Relaxed structures: P4/nmm LaOF(001) on F-43m GaSb(100)

5 cells of LaOF(001) on 4 of GaSb(100), with [120] along [01-1]; the film is strained by −4.8% and −4.8% in the plane and +4.2% along its normal. The learned potential PET-MAD placed the film on the substrate, for up to three pairs of terminations. DFT then relaxed up to 6 Å on each side of the interface, with the rest of the substrate held and the rest of the film rigid, and the same atoms of each slab alone.

The interface (40 F, 32 Ga, 40 La, 40 O and 32 Sb atoms), relaxed in r2SCAN+rVV10:
184
Lattice="0 8.6404 0 -8.6404 0 0 0 0 60.48" pbc="T T F"
Ga -8.632 -0.001 6.616
Ga -4.312 4.32 6.616
Sb -6.141 0 6.731
Sb -2.484 0.003 6.736
Sb -6.805 4.323 6.736
Sb -1.821 4.32 6.731
Ga -6.482 2.159 8.338
Ga -2.161 2.16 8.341
Ga -6.481 6.48 8.341
Ga -2.162 6.48 8.338
Sb -4.321 2.171 9.912
Sb 0 2.151 9.912
Sb -4.32 6.472 9.912
Sb -0.001 6.491 9.912
Ga -4.32 0 11.431
Ga 0 0 11.431
Ga -4.32 4.32 11.431
Ga 0 4.32 11.431
Sb -6.48 0 12.959
Sb -2.16 0 12.959
Sb -6.48 4.32 12.959
Sb -2.16 4.32 12.959
Ga -6.48 2.16 14.486
Ga -2.16 2.16 14.486
Ga -6.48 6.48 14.486
Ga -2.16 6.48 14.486
Sb -4.32 2.16 16.013
Sb 0 2.16 16.013
Sb -4.32 6.48 16.013
Sb 0 6.48 16.013
Ga -4.32 0 17.541
Ga 0 0 17.541
Ga -4.32 4.32 17.541
Ga 0 4.32 17.541
Sb -6.48 0 19.068
Sb -2.16 0 19.068
Sb -6.48 4.32 19.068
Sb -2.16 4.32 19.068
Ga -6.48 2.16 20.596
Ga -2.16 2.16 20.596
Ga -6.48 6.48 20.596
Ga -2.16 6.48 20.596
Sb -4.32 2.16 22.123
Sb 0 2.16 22.123
Sb -4.32 6.48 22.123
Sb 0 6.48 22.123
Ga -4.32 0 23.651
Ga 0 0 23.651
Ga -4.32 4.32 23.651
Ga 0 4.32 23.651
Sb -6.509 4.34 25.195
Sb -2.128 4.35 25.163
Sb -6.452 8.634 25.197
Sb -2.195 8.623 25.165
Ga -6.486 2.17 26.727
Ga -2.164 2.169 26.655
Ga -2.162 6.487 26.744
Ga -6.482 6.487 26.776
Sb -0.035 1.634 28.256
Sb -4.295 2.719 28.251
Sb -4.3 6.255 28.356
Sb -0.024 6.733 28.351
Ga -4.116 0.209 28.751
Ga -0.221 4.144 28.759
F -2.615 0.143 30.187
F -1.732 4.232 30.175
F -5.235 0.506 30.469
F -7.777 3.843 30.499
F -6.5 6.506 31.071
La -2.18 2.196 31.601
La -7.325 0.351 31.673
La -5.676 4.05 31.674
La -0.351 5.648 31.764
La -4.009 7.384 31.767
O -0.466 1.309 32.864
O -6.499 2.198 32.87
O -3.894 3.087 32.861
O -3.072 0.494 33.024
O -1.289 3.901 33.022
O -2.179 6.517 32.96
O -7.346 4.769 33.145
O -4.759 5.631 33.107
O -8.242 7.405 33.099
O -5.656 8.268 33.142
La -4.777 1.393 34.295
La -8.224 3.004 34.295
La -3.011 4.774 34.316
La -1.348 8.262 34.315
La -6.502 6.519 34.416
F -3.045 0.47 36.029
F -0.453 1.335 36.029
F -6.501 2.198 36.029
F -3.909 3.063 36.029
F -1.317 3.926 36.029
F -7.365 4.791 36.029
F -4.773 5.654 36.029
F -2.181 6.519 36.029
F -8.229 7.382 36.029
F -5.637 8.247 36.029
La -7.365 0.47 37.725
La -2.181 2.198 37.725
La -5.637 3.926 37.725
La -0.453 5.654 37.725
La -3.909 7.383 37.725
O -3.045 0.47 39.047
O -0.452 1.334 39.049
O -6.501 2.199 39.047
O -3.908 3.062 39.049
O -1.316 3.927 39.047
O -7.364 4.79 39.049
O -4.773 5.655 39.047
O -2.18 6.518 39.049
O -8.229 7.383 39.047
O -5.636 8.246 39.049
La -4.773 1.334 40.37
La -8.229 3.062 40.37
La -3.045 4.79 40.37
La -6.501 6.519 40.37
La -1.317 8.247 40.37
F -3.045 0.47 42.067
F -0.453 1.335 42.067
F -6.501 2.198 42.067
F -3.909 3.063 42.067
F -1.317 3.926 42.067
F -7.365 4.791 42.067
F -4.773 5.654 42.067
F -2.181 6.519 42.067
F -8.229 7.382 42.067
F -5.637 8.247 42.067
La -7.365 0.47 43.763
La -2.181 2.198 43.763
La -5.637 3.926 43.763
La -0.453 5.654 43.763
La -3.909 7.383 43.763
O -3.045 0.47 45.085
O -0.452 1.334 45.087
O -6.501 2.199 45.085
O -3.908 3.062 45.087
O -1.316 3.927 45.085
O -7.364 4.79 45.087
O -4.773 5.655 45.085
O -2.18 6.518 45.087
O -8.229 7.383 45.085
O -5.636 8.246 45.087
La -4.773 1.334 46.408
La -8.229 3.062 46.408
La -3.045 4.79 46.408
La -6.501 6.519 46.408
La -1.317 8.247 46.408
F -3.045 0.47 48.105
F -0.453 1.335 48.104
F -6.501 2.198 48.105
F -3.909 3.063 48.104
F -1.317 3.926 48.105
F -7.365 4.791 48.104
F -4.773 5.654 48.105
F -2.181 6.519 48.104
F -8.229 7.382 48.105
F -5.637 8.247 48.104
La -7.366 0.47 49.81
La -2.182 2.198 49.81
La -5.638 3.926 49.81
La -0.454 5.654 49.81
La -3.91 7.382 49.81
O -0.455 1.329 51.039
O -3.912 3.058 51.039
O -7.368 4.786 51.039
O -2.183 6.514 51.039
O -5.64 8.242 51.039
O -3.048 0.468 51.224
O -6.504 2.196 51.224
O -1.319 3.924 51.224
O -4.776 5.652 51.224
O -8.232 7.38 51.224
La -4.774 1.334 52.475
La -8.231 3.062 52.475
La -3.046 4.79 52.475
La -6.503 6.518 52.475
La -1.318 8.246 52.475
F -0.483 1.345 53.891
F -3.939 3.073 53.891
F -7.396 4.801 53.891
F -2.211 6.529 53.891
F -5.667 8.257 53.891

The strained slab of P4/nmm LaOF(001) alone (40 F, 40 La and 40 O atoms), relaxed in r2SCAN+rVV10:
120
Lattice="0 8.6404 0 -8.6404 0 0 0 0 38.4" pbc="T T F"
F -7.521 2.755 7.526
F -3.481 5.038 7.664
F -6.432 6.861 7.729
F -1.624 8.103 7.721
F -4.64 1.172 7.794
La -7.235 0.528 8.684
La -2.262 2.083 8.711
La -5.62 3.947 8.678
La -0.497 5.8 8.708
La -3.953 7.376 8.679
O -1.332 3.942 9.844
O -0.45 1.357 9.939
O -7.399 4.832 9.924
O -3.898 3.057 9.993
O -8.239 7.423 10.004
O -3.04 0.474 10.085
O -6.48 2.238 10.075
O -4.794 5.659 10.075
O -2.181 6.528 10.052
O -5.633 8.274 10.086
La -8.253 3.1 11.26
La -3.042 4.792 11.309
La -6.512 6.531 11.335
La -1.303 8.276 11.346
La -4.776 1.354 11.382
F -3.047 0.489 13.022
F -0.456 1.354 13.021
F -6.503 2.217 13.022
F -3.912 3.082 13.021
F -1.319 3.945 13.022
F -7.368 4.81 13.021
F -4.776 5.673 13.022
F -2.184 6.538 13.021
F -8.232 7.402 13.022
F -5.64 8.266 13.021
La -7.368 0.489 14.718
La -2.183 2.217 14.718
La -5.639 3.945 14.718
La -0.455 5.673 14.718
La -3.911 7.402 14.718
O -3.047 0.489 16.04
O -0.455 1.353 16.042
O -6.503 2.218 16.04
O -3.911 3.081 16.042
O -1.319 3.946 16.04
O -7.367 4.809 16.042
O -4.775 5.674 16.04
O -2.183 6.537 16.042
O -8.232 7.402 16.04
O -5.639 8.265 16.042
La -4.776 1.354 17.363
La -8.232 3.082 17.363
La -3.048 4.81 17.363
La -6.504 6.538 17.363
La -1.319 8.266 17.363
F -3.047 0.489 19.06
F -0.456 1.354 19.059
F -6.503 2.217 19.06
F -3.912 3.082 19.059
F -1.319 3.945 19.06
F -7.368 4.81 19.059
F -4.776 5.673 19.06
F -2.184 6.538 19.059
F -8.232 7.402 19.06
F -5.64 8.266 19.059
La -7.368 0.489 20.756
La -2.183 2.217 20.756
La -5.639 3.945 20.756
La -0.455 5.673 20.756
La -3.911 7.402 20.756
O -3.047 0.489 22.078
O -0.455 1.353 22.08
O -6.503 2.218 22.078
O -3.911 3.081 22.08
O -1.319 3.946 22.078
O -7.367 4.809 22.08
O -4.775 5.674 22.078
O -2.183 6.537 22.08
O -8.232 7.402 22.078
O -5.639 8.265 22.08
La -4.776 1.354 23.401
La -8.232 3.082 23.401
La -3.048 4.81 23.401
La -6.504 6.538 23.401
La -1.319 8.266 23.401
F -3.047 0.489 25.098
F -0.456 1.354 25.097
F -6.503 2.217 25.098
F -3.912 3.082 25.097
F -1.319 3.945 25.098
F -7.368 4.81 25.097
F -4.776 5.673 25.098
F -2.184 6.538 25.097
F -8.232 7.402 25.098
F -5.64 8.266 25.097
La -7.369 0.489 26.803
La -2.184 2.217 26.803
La -5.641 3.945 26.803
La -0.456 5.673 26.803
La -3.913 7.401 26.803
O -0.458 1.349 28.032
O -3.914 3.077 28.032
O -7.37 4.805 28.032
O -2.186 6.533 28.032
O -5.642 8.261 28.032
O -3.05 0.487 28.217
O -6.506 2.215 28.217
O -1.322 3.943 28.217
O -4.778 5.671 28.217
O -8.235 7.399 28.217
La -4.777 1.353 29.468
La -8.233 3.081 29.468
La -3.049 4.809 29.468
La -6.505 6.537 29.468
La -1.321 8.265 29.468
F -0.486 1.364 30.884
F -3.942 3.092 30.884
F -7.398 4.82 30.884
F -2.214 6.548 30.884
F -5.67 8.276 30.884

The interface (40 F, 32 Ga, 40 La, 40 O and 32 Sb atoms), relaxed in r2SCAN+rVV10:
184
Lattice="0 8.6404 0 -8.6404 0 0 0 0 64" pbc="T T F"
Sb -2.249 0.001 7.169
Sb -6.569 4.321 7.169
Ga -2.153 1.584 9.157
Ga -6.476 2.728 9.154
Ga -6.473 5.904 9.157
Ga -2.156 7.048 9.154
Sb -8.637 2.159 10.578
Sb -4.316 2.17 10.574
Sb -8.636 6.491 10.574
Sb -4.317 6.479 10.578
Ga -8.618 0.004 12.13
Ga -4.343 0.006 12.119
Ga -4.298 4.324 12.13
Ga -0.023 4.326 12.119
Sb -6.48 0 13.658
Sb -2.16 0 13.658
Sb -6.48 4.32 13.658
Sb -2.16 4.32 13.658
Ga -6.48 2.16 15.186
Ga -2.16 2.16 15.186
Ga -6.48 6.48 15.186
Ga -2.16 6.48 15.186
Sb -4.32 2.16 16.713
Sb 0 2.16 16.713
Sb -4.32 6.48 16.713
Sb 0 6.48 16.713
Ga -4.32 0 18.241
Ga 0 0 18.241
Ga -4.32 4.32 18.241
Ga 0 4.32 18.241
Sb -6.48 0 19.768
Sb -2.16 0 19.768
Sb -6.48 4.32 19.768
Sb -2.16 4.32 19.768
Ga -6.48 2.16 21.296
Ga -2.16 2.16 21.296
Ga -6.48 6.48 21.296
Ga -2.16 6.48 21.296
Sb -4.32 2.16 22.823
Sb 0 2.16 22.823
Sb -4.32 6.48 22.823
Sb 0 6.48 22.823
Ga -4.32 0 24.35
Ga 0 0 24.35
Ga -4.32 4.32 24.35
Ga 0 4.32 24.35
Sb -6.48 0 25.878
Sb -2.16 0 25.878
Sb -6.48 4.32 25.878
Sb -2.16 4.32 25.878
Ga -2.058 2.141 27.33
Ga -6.546 2.163 27.449
Ga -6.591 6.475 27.442
Ga -2.061 6.505 27.451
Sb -4.215 2.164 28.832
Sb -4.326 6.414 28.878
Sb -0.077 2.353 28.995
Sb -0.011 6.238 29.14
Ga -8.216 0.022 30.072
Ga -4.743 8.635 30.262
Sb -3.905 4.25 30.737
Ga -0.538 4.177 31.125
Ga -6.584 3.72 31.288
Sb -6.53 0.626 32.021
F -3.62 3.116 33.161
F -6.19 4.338 33.161
F -1.124 1.624 33.611
F -0.161 5.72 33.682
F -3.026 7.26 33.673
La -3.936 1.18 34.59
La -7.674 2.899 34.628
La -2.34 4.677 34.589
La -5.872 6.326 34.635
La -0.735 8.022 34.626
O -5.813 2.031 35.75
O -0.67 3.769 35.945
O -4.136 5.458 35.862
O -7.553 7.22 35.901
O -4.971 8.079 35.878
O -2.369 0.297 36.015
O -8.404 1.15 35.983
O -3.21 2.893 35.956
O -6.72 4.616 35.958
O -1.54 6.352 36.061
La -6.672 0.314 37.206
La -4.971 3.724 37.205
La -1.497 2.025 37.292
La -8.428 5.499 37.282
La -3.281 7.201 37.266
F -2.378 0.296 38.947
F -8.426 1.159 38.948
F -5.835 2.024 38.947
F -3.242 2.887 38.948
F -0.65 3.752 38.947
F -6.698 4.615 38.948
F -4.106 5.48 38.947
F -1.514 6.344 38.948
F -7.563 7.208 38.947
F -4.97 8.072 38.948
La -4.106 1.159 40.643
La -7.562 2.888 40.643
La -2.378 4.616 40.643
La -5.834 6.344 40.643
La -0.65 8.072 40.643
O -2.378 0.295 41.967
O -8.426 1.16 41.965
O -5.834 2.023 41.967
O -3.242 2.888 41.965
O -0.65 3.751 41.967
O -6.698 4.616 41.965
O -4.106 5.479 41.967
O -1.514 6.344 41.965
O -7.562 7.207 41.967
O -4.97 8.072 41.965
La -6.699 0.295 43.289
La -1.514 2.024 43.289
La -4.97 3.752 43.289
La -8.427 5.48 43.289
La -3.242 7.208 43.289
F -2.378 0.296 44.985
F -8.426 1.159 44.986
F -5.835 2.024 44.985
F -3.242 2.887 44.986
F -0.65 3.752 44.985
F -6.698 4.615 44.986
F -4.106 5.48 44.985
F -1.514 6.344 44.986
F -7.563 7.208 44.985
F -4.97 8.072 44.986
La -4.106 1.159 46.681
La -7.562 2.888 46.681
La -2.378 4.616 46.681
La -5.834 6.344 46.681
La -0.65 8.072 46.681
O -2.378 0.295 48.005
O -8.426 1.16 48.003
O -5.834 2.023 48.005
O -3.242 2.888 48.003
O -0.65 3.751 48.005
O -6.698 4.616 48.003
O -4.106 5.479 48.005
O -1.514 6.344 48.003
O -7.562 7.207 48.005
O -4.97 8.072 48.003
La -6.699 0.295 49.327
La -1.514 2.024 49.327
La -4.97 3.752 49.327
La -8.427 5.48 49.327
La -3.242 7.208 49.327
F -2.378 0.296 51.023
F -8.426 1.159 51.023
F -5.835 2.024 51.023
F -3.242 2.887 51.023
F -0.65 3.752 51.023
F -6.698 4.615 51.023
F -4.106 5.48 51.023
F -1.514 6.344 51.023
F -7.563 7.208 51.023
F -4.97 8.072 51.023
La -4.107 1.159 52.729
La -7.564 2.887 52.729
La -2.379 4.615 52.729
La -5.835 6.343 52.729
La -0.651 8.071 52.729
O -2.381 0.291 53.958
O -5.837 2.019 53.958
O -0.653 3.747 53.958
O -4.109 5.475 53.958
O -7.565 7.203 53.958
O -8.429 1.157 54.143
O -3.245 2.885 54.143
O -6.701 4.613 54.143
O -1.517 6.341 54.143
O -4.973 8.069 54.143
La -6.7 0.295 55.393
La -1.516 2.023 55.393
La -4.972 3.751 55.393
La -8.428 5.479 55.393
La -3.244 7.207 55.393
F -2.409 0.306 56.809
F -5.865 2.034 56.809
F -0.681 3.762 56.809
F -4.137 5.49 56.809
F -7.593 7.218 56.809
